Relaxed crystal structures

Co4Si3 (Im-3m), relaxed in r2SCAN:
{"group": "Im-3m", "cell": {"a": 5.367}, "sites": [["Co", "8c", 0.25, 0.25, 0.25], ["Si", "6b", 0, 0.5, 0.5]]}

Co4Si3 (Pnma), relaxed in r2SCAN:
{"group": "Pnma", "cell": {"a": 4.778, "b": 3.809, "c": 16.062}, "sites": [["Co", "4c", 0.8625, 0.25, 0.2591], ["Co", "4c", 0.1596, 0.75, 0.334], ["Co", "4c", 0.5081, 0.25, 0.3953], ["Co", "4c", 0.8326, 0.75, 0.4657], ["Si", "4c", 0.6413, 0.75, 0.3123], ["Si", "4c", 0.0071, 0.25, 0.3942], ["Si", "4c", 0.338, 0.75, 0.4665]]}

Co4Si3 (R3c), relaxed in r2SCAN:
{"group": "R3c", "cell": {"a": 10.769, "c": 4.566}, "sites": [["Co", "6a", 0, 0, 0], ["Co", "18b", 0.0384, 0.2362, 0.2455], ["Si", "18b", 0.1503, 0.4525, 0.4328]]}

Co4Si3 (R-3c), no spin, relaxed in r2SCAN:
{"group": "R-3c", "cell": {"a": 10.429, "c": 4.841}, "sites": [["Co", "6b", 0, 0, 0], ["Co", "18e", 0.2226, 0, 0.25], ["Si", "18e", 0.7965, 0, 0.25]]}

Co4Si3 (P21), relaxed in r2SCAN:
{"group": "P2_1", "cell": {"a": 4.38, "b": 4.392, "c": 30.936, "beta": 89.5}, "sites": [["Co", "2a", 0.9274, 0.1337, 0.0237], ["Co", "2a", 0.4313, 0.3644, 0.0195], ["Co", "2a", 0.4212, 0.8687, 0.0556], ["Co", "2a", 0.9287, 0.644, 0.0496], ["Co", "2a", 0.6205, 0.3489, 0.0958], ["Co", "2a", 0.1329, 0.6441, 0.126], ["Co", "2a", 0.9153, 0.1465, 0.1663], ["Co", "2a", 0.4139, 0.855, 0.1961], ["Co", "2a", 0.6206, 0.3537, 0.2374], ["Co", "2a", 0.1188, 0.6449, 0.2669], ["Co", "2a", 0.9074, 0.145, 0.3082], ["Co", "2a", 0.4057, 0.8537, 0.3377], ["Co", "2a", 0.6118, 0.3537, 0.379], ["Co", "2a", 0.11, 0.6451, 0.4085], ["Co", "2a", 0.8988, 0.1451, 0.4498], ["Co", "2a", 0.3969, 0.8537, 0.4794], ["Si", "2a", 0.1143, 0.1681, 0.0956], ["Si", "2a", 0.6272, 0.8398, 0.123], ["Si", "2a", 0.4256, 0.3409, 0.1682], ["Si", "2a", 0.9244, 0.6575, 0.1947], ["Si", "2a", 0.1097, 0.1558, 0.239], ["Si", "2a", 0.6081, 0.8428, 0.2654], ["Si", "2a", 0.418, 0.343, 0.3098], ["Si", "2a", 0.9164, 0.6559, 0.3363], ["Si", "2a", 0.1011, 0.1558, 0.3806], ["Si", "2a", 0.5994, 0.8429, 0.4071], ["Si", "2a", 0.4093, 0.343, 0.4514], ["Si", "2a", 0.9077, 0.6559, 0.4779]]}

Co4Si3 (P21), relaxed in r2SCAN:
{"group": "P2_1", "cell": {"a": 4.301, "b": 4.513, "c": 7.995, "beta": 102.45}, "sites": [["Co", "2a", 0.9901, 0.139, 0.0026], ["Co", "2a", 0.5203, 0.8899, 0.1645], ["Co", "2a", 0.2707, 0.3905, 0.2872], ["Co", "2a", 0.8334, 0.606, 0.44], ["Si", "2a", 0.6787, 0.3991, 0.1516], ["Si", "2a", 0.0653, 0.9011, 0.2661], ["Si", "2a", 0.6383, 0.0909, 0.4438]]}

Co4Si3 (P21), relaxed in r2SCAN:
{"group": "P2_1", "cell": {"a": 4.393, "b": 4.366, "c": 38.85, "beta": 93.19}, "sites": [["Co", "2a", 0.8626, -0.0804, -0.0017], ["Co", "2a", 0.3787, 0.9501, 0.0329], ["Co", "2a", 0.6458, 0.4722, 0.0303], ["Co", "2a", 0.1469, 0.5063, 0.0618], ["Co", "2a", 0.9113, 1.03, 0.0558], ["Co", "2a", 0.6516, 0.6933, 0.0919], ["Co", "2a", 0.9505, 0.2118, 0.1166], ["Co", "2a", 0.4742, 0.9992, 0.1484], ["Co", "2a", 0.1941, 0.4988, 0.1726], ["Co", "2a", 0.709, 0.7082, 0.2055], ["Co", "2a", 0.0124, 0.2081, 0.2291], ["Co", "2a", 0.5288, 0.9996, 0.2621], ["Co", "2a", 0.2488, 0.4996, 0.2856], ["Co", "2a", 0.765, 0.7081, 0.3186], ["Co", "2a", 0.0682, 0.2082, 0.3422], ["Co", "2a", 0.5844, 0.9997, 0.3751], ["Co", "2a", 0.3045, 0.4997, 0.3987], ["Co", "2a", 0.8206, 0.7081, 0.4317], ["Co", "2a", 0.1238, 0.2081, 0.4553], ["Co", "2a", 0.6399, 0.9997, 0.4882], ["Si", "2a", 0.4629, 0.1816, 0.0905], ["Si", "2a", 0.1497, 0.7065, 0.1151], ["Si", "2a", 0.6681, 0.5095, 0.1502], ["Si", "2a", 0.9958, 1.0096, 0.1716], ["Si", "2a", 0.5123, 0.1977, 0.2069], ["Si", "2a", 0.2094, 0.6978, 0.228], ["Si", "2a", 0.7273, 0.51, 0.2634], ["Si", "2a", 0.0505, 1.0101, 0.2845], ["Si", "2a", 0.5678, 0.1978, 0.3199], ["Si", "2a", 0.2653, 0.6977, 0.341], ["Si", "2a", 0.7829, 0.5101, 0.3764], ["Si", "2a", 0.1061, 1.0101, 0.3975], ["Si", "2a", 0.6234, 0.1977, 0.4329], ["Si", "2a", 0.321, 0.6977, 0.454], ["Si", "2a", 0.8384, 0.5101, 0.4894]]}

Co4Si3 (Cmcm), relaxed in r2SCAN:
{"group": "Cmcm", "cell": {"a": 11.024, "b": 6.356, "c": 4.725}, "sites": [["Co", "4a", 0, 0, 0], ["Co", "8e", 0.3241, 0, 0], ["Co", "4c", 0, 0.6586, 0.25], ["Si", "4c", 0, 0.3079, 0.25], ["Si", "8g", 0.1724, 0.8432, 0.25]]}

Co4Si3 (R-3), relaxed in r2SCAN:
{"group": "R-3", "cell": {"a": 10.315, "c": 4.781}, "sites": [["Co", "3a", 0, 0, 0], ["Co", "3b", 0, 0, 0.5], ["Co", "18f", 0.2845, 0.8636, -0.0083], ["Si", "18f", 0.287, 0.8525, 0.4855]]}

Co4Si3 (P21/m), relaxed in r2SCAN:
{"group": "P2_1/m", "cell": {"a": 4.774, "b": 3.811, "c": 16.152, "beta": 84.36}, "sites": [["Co", "2e", 0.8291, 0.25, 0.0354], ["Co", "2e", 0.457, 0.75, 0.097], ["Co", "2e", 0.1328, 0.25, 0.1708], ["Co", "2e", 0.6274, 0.25, 0.1888], ["Co", "2e", 0.9023, 0.75, 0.2629], ["Co", "2e", 0.2323, 0.25, 0.3261], ["Co", "2e", 0.5366, 0.75, 0.3978], ["Co", "2e", 0.8472, 0.25, 0.4658], ["Si", "2e", 0.3235, 0.25, 0.0363], ["Si", "2e", 0.9369, 0.75, 0.1141], ["Si", "2e", 0.3909, 0.75, 0.2413], ["Si", "2e", 0.7317, 0.25, 0.3228], ["Si", "2e", 0.0398, 0.75, 0.394], ["Si", "2e", 0.346, 0.25, 0.4636]]}

Co4Si3 (P21), relaxed in r2SCAN:
{"group": "P2_1", "cell": {"a": 4.41, "b": 4.384, "c": 15.46, "beta": 93.97}, "sites": [["Co", "2a", 0.0044, 0, 0.4652], ["Co", "2a", 0.0608, 0.4943, 0.817], ["Co", "2a", 0.1295, 0.4918, 0.1007], ["Co", "2a", 0.1799, 0.4859, 0.3841], ["Co", "2a", 0.3095, 0.2846, 0.6767], ["Co", "2a", 0.3853, 0.283, 0.9587], ["Co", "2a", 0.4553, 0.2846, 0.2436], ["Co", "2a", 0.4859, 0.2924, 0.5256], ["Si", "2a", 0.0356, 0.9786, 0.7604], ["Si", "2a", 0.1043, 0.9807, 0.0443], ["Si", "2a", 0.1838, 0.9796, 0.3297], ["Si", "2a", 0.3217, 0.8091, 0.6131], ["Si", "2a", 0.3831, 0.7941, 0.9027], ["Si", "2a", 0.4519, 0.7956, 0.1859]]}
